Relaxed structures: Pm-3m KNiF3(100) on P4/nmm Bi2OS2(001)

1 cell of KNiF3(100) on 2 of Bi2OS2(001), with [01-1] along [110]; the film is strained by −0.6% and −0.6% in the plane and +0.5% along its normal. The learned potential PET-MAD placed the film on the substrate, for up to three pairs of terminations. DFT then relaxed up to 6 Å on each side of the interface, with the rest of the substrate held and the rest of the film rigid, and the same atoms of each slab alone.

The interface (16 Bi, 30 F, 10 K, 10 Ni, 8 O and 16 S atoms), relaxed in r2SCAN+rVV10:
90
Lattice="3.9508 3.9508 0 -3.9508 3.9508 0 0 0 60.48" pbc="T T F"
S 0.004 1.98 7.75
S 0.004 5.93 7.75
Bi -1.984 3.952 8.093
Bi 1.967 3.952 8.093
S -1.975 3.952 10.579
S 1.976 3.952 10.579
Bi 0 1.975 11.913
Bi 0 5.926 11.913
O 0 0 13.168
O -1.975 1.975 13.168
O 1.975 1.975 13.168
O 0 3.951 13.168
Bi -1.975 3.951 14.423
Bi 1.975 3.951 14.423
S 0 1.975 15.775
S 0 5.926 15.775
Bi 0 1.975 18.278
Bi 0 5.926 18.278
S -1.975 3.951 18.64
S 1.975 3.951 18.64
S 0 1.975 21.617
S 0 5.926 21.617
Bi -1.975 3.951 21.978
Bi 1.975 3.951 21.978
S -1.975 3.951 24.482
S 1.975 3.951 24.482
Bi 0 1.975 25.834
Bi 0 5.926 25.834
O 0 0 27.088
O -1.975 1.975 27.088
O 1.975 1.975 27.088
O 0 3.951 27.088
Bi -1.975 3.951 28.343
Bi 1.975 3.951 28.343
S 0.001 1.976 29.721
S 0.001 5.926 29.721
Bi 0.002 1.975 32.221
Bi 0.001 5.927 32.221
S -1.971 3.948 32.337
S 1.978 3.949 32.337
Ni -1.969 3.947 34.736
Ni 1.981 3.947 34.736
F -1.968 1.972 34.776
F -3.945 3.944 34.777
F 0.006 3.948 34.776
F -1.97 5.923 34.777
F -1.968 3.946 36.746
F 1.982 3.946 36.746
K 0.007 1.971 36.755
K 0.007 5.921 36.755
Ni -1.968 3.945 38.749
Ni 1.983 3.945 38.749
F -1.966 1.97 38.754
F -3.943 3.943 38.754
F 0.008 3.947 38.754
F -1.969 5.92 38.754
K 0.008 1.97 40.746
F -1.967 3.945 40.746
F 1.983 3.945 40.746
K 0.008 5.92 40.746
F -1.967 1.97 42.743
F -3.943 3.945 42.743
Ni -1.967 3.945 42.743
F 0.008 3.945 42.743
Ni 1.983 3.945 42.743
F -1.967 5.92 42.743
K 0.008 1.97 44.741
F -1.967 3.945 44.741
F 1.983 3.945 44.741
K 0.008 5.92 44.741
F -1.967 1.97 46.738
F -3.943 3.945 46.738
Ni -1.967 3.945 46.738
F 0.008 3.945 46.738
Ni 1.983 3.945 46.738
F -1.967 5.92 46.738
K 0.006 1.969 48.707
F -1.969 3.945 48.722
F 1.982 3.944 48.723
K 0.006 5.919 48.709
Ni -1.969 3.945 50.714
F 0.006 3.945 50.699
Ni 1.981 3.945 50.715
F -1.969 5.92 50.698
F 1.98 5.92 50.698
F 0.006 7.894 50.698
K 0.007 1.968 52.614
K 0.01 5.921 52.615
F -1.972 3.944 52.693
F 1.98 3.945 52.694

The strained slab of Pm-3m KNiF3(100) alone (30 F, 10 K and 10 Ni atoms), relaxed in r2SCAN+rVV10:
50
Lattice="3.9508 3.9508 0 -3.9508 3.9508 0 0 0 32" pbc="T T F"
F 0.007 3.94 7.033
F -1.97 5.916 7.032
F 1.984 5.916 7.032
F 0.007 7.891 7.032
Ni -1.968 3.94 7.096
Ni 1.983 3.94 7.096
K 0.009 1.965 8.994
K 0.007 5.915 8.995
F -1.968 3.941 9.053
F 1.984 3.941 9.053
F -3.942 3.943 11.039
Ni -1.966 3.942 11.045
F 0.009 3.941 11.039
Ni 1.984 3.942 11.045
F -1.965 5.917 11.039
F 1.983 5.917 11.039
K 0.01 1.967 13.033
F -1.966 3.942 13.033
F 1.985 3.942 13.033
K 0.01 5.918 13.033
F -1.966 1.967 15.03
F -3.941 3.942 15.03
Ni -1.966 3.942 15.03
F 0.01 3.942 15.03
Ni 1.985 3.942 15.03
F -1.966 5.918 15.03
K 0.01 1.967 17.028
F -1.966 3.942 17.028
F 1.985 3.942 17.028
K 0.01 5.918 17.028
F -1.966 1.967 19.025
F -3.941 3.942 19.025
Ni -1.966 3.942 19.025
F 0.01 3.942 19.025
Ni 1.985 3.942 19.025
F -1.966 5.918 19.025
K 0.007 1.966 20.994
F -1.968 3.942 21.009
F 1.984 3.942 21.01
K 0.007 5.916 20.996
Ni -1.967 3.943 23.001
F 0.008 3.942 22.985
Ni 1.983 3.943 23.002
F -1.968 5.917 22.985
F 1.982 5.917 22.985
F 0.008 7.892 22.985
K 0.009 1.966 24.901
K 0.011 5.918 24.902
F -1.97 3.942 24.98
F 1.982 3.943 24.981

The interface (16 Bi, 30 F, 10 K, 10 Ni, 8 O and 16 S atoms), relaxed in r2SCAN+rVV10:
90
Lattice="3.9508 3.9508 0 -3.9508 3.9508 0 0 0 60.48" pbc="T T F"
S 0.004 1.98 7.454
S 0.004 5.93 7.454
Bi -1.984 3.952 7.797
Bi 1.967 3.952 7.797
S -1.975 3.952 10.283
S 1.976 3.952 10.283
Bi 0 1.975 11.617
Bi 0 5.926 11.617
O 0 0 12.872
O -1.975 1.975 12.872
O 1.975 1.975 12.872
O 0 3.951 12.872
Bi -1.975 3.951 14.127
Bi 1.975 3.951 14.127
S 0 1.975 15.479
S 0 5.926 15.479
Bi 0 1.975 17.982
Bi 0 5.926 17.982
S -1.975 3.951 18.344
S 1.975 3.951 18.344
S 0 1.975 21.321
S 0 5.926 21.321
Bi -1.975 3.951 21.683
Bi 1.975 3.951 21.683
S -1.975 3.951 24.186
S 1.975 3.951 24.186
Bi 0 1.975 25.538
Bi 0 5.926 25.538
O 0 0 26.793
O -1.975 1.975 26.793
O 1.975 1.975 26.793
O 0 3.951 26.793
Bi -1.975 3.951 28.047
Bi 1.975 3.951 28.047
S 0.001 1.976 29.378
S 0 5.927 29.378
Bi -0.001 1.983 31.864
Bi -0.001 5.934 31.864
S -1.971 3.95 32.083
S 1.98 3.949 32.083
F -0.004 1.988 35.029
F -0.004 5.939 35.03
K -1.979 3.964 35.221
K 1.97 3.962 35.222
Ni -0.004 1.988 37.029
Ni -0.004 5.939 37.029
F -0.005 0.013 37.069
F -1.979 1.988 37.069
F 1.972 1.988 37.069
F -0.004 3.964 37.069
F -0.003 1.988 39.039
F -0.003 5.94 39.039
K -1.978 3.964 39.062
K 1.973 3.963 39.063
F -0.003 0.014 41.038
F -1.978 1.989 41.038
Ni -0.003 1.989 41.038
F 1.973 1.989 41.038
F -0.003 3.964 41.038
Ni -0.003 5.94 41.038
F -0.003 1.989 43.036
K -1.978 3.964 43.036
K 1.973 3.964 43.036
F -0.003 5.94 43.036
F -0.003 0.014 45.033
F -1.978 1.989 45.033
Ni -0.003 1.989 45.033
F 1.973 1.989 45.033
F -0.003 3.964 45.033
Ni -0.003 5.94 45.033
F -0.003 1.989 47.03
K -1.978 3.964 47.03
K 1.973 3.964 47.03
F -0.003 5.94 47.03
F -0.006 0.015 49.017
F -1.979 1.991 49.018
Ni -0.003 1.99 49.008
F 1.971 1.987 49.018
F -0.003 3.965 49.017
Ni -0.004 5.941 49.008
F -0.005 1.989 50.988
K -1.978 3.968 51.044
K 1.973 3.964 51.047
F -0.004 5.94 50.989
Ni -0.004 1.991 52.928
Ni -0.005 5.941 52.928
F -0.007 0.015 53.042
F -1.98 1.99 53.04
F 1.971 1.99 53.04
F -0.007 3.966 53.042

The strained slab of Pm-3m KNiF3(100) alone (30 F, 10 K and 10 Ni atoms), relaxed in r2SCAN+rVV10:
50
Lattice="3.9508 3.9508 0 -3.9508 3.9508 0 0 0 32" pbc="T T F"
F -0.007 1.989 6.998
F -0.007 5.94 6.998
K -1.981 3.964 7.119
K 1.97 3.964 7.119
F -0.005 0.014 9.007
F -1.981 1.989 9.007
Ni -0.006 1.989 8.98
F 1.97 1.989 9.007
F -0.005 3.965 9.007
Ni -0.006 5.94 8.98
F -0.004 1.989 10.987
K -1.979 3.965 11.005
K 1.972 3.965 11.005
F -0.004 5.94 10.987
F -0.002 0.015 12.978
F -1.977 1.99 12.978
Ni -0.002 1.99 12.978
F 1.974 1.99 12.978
F -0.002 3.965 12.978
Ni -0.002 5.941 12.978
F -0.002 1.99 14.975
K -1.977 3.965 14.975
K 1.974 3.965 14.975
F -0.002 5.941 14.975
F -0.002 0.015 16.972
F -1.977 1.99 16.972
Ni -0.002 1.99 16.972
F 1.974 1.99 16.972
F -0.002 3.965 16.972
Ni -0.002 5.941 16.972
F -0.002 1.99 18.97
K -1.977 3.965 18.97
K 1.974 3.965 18.97
F -0.002 5.941 18.97
Ni -0.002 1.991 20.947
Ni -0.003 5.942 20.947
F -0.005 0.016 20.956
F -1.978 1.992 20.958
F 1.972 1.988 20.957
F -0.002 3.966 20.956
F -0.004 1.99 22.928
F -0.003 5.941 22.929
K -1.977 3.969 22.984
K 1.974 3.965 22.986
Ni -0.003 1.992 24.868
Ni -0.004 5.942 24.867
F -0.007 0.016 24.981
F -1.979 1.991 24.98
F 1.972 1.991 24.979
F -0.006 3.967 24.981
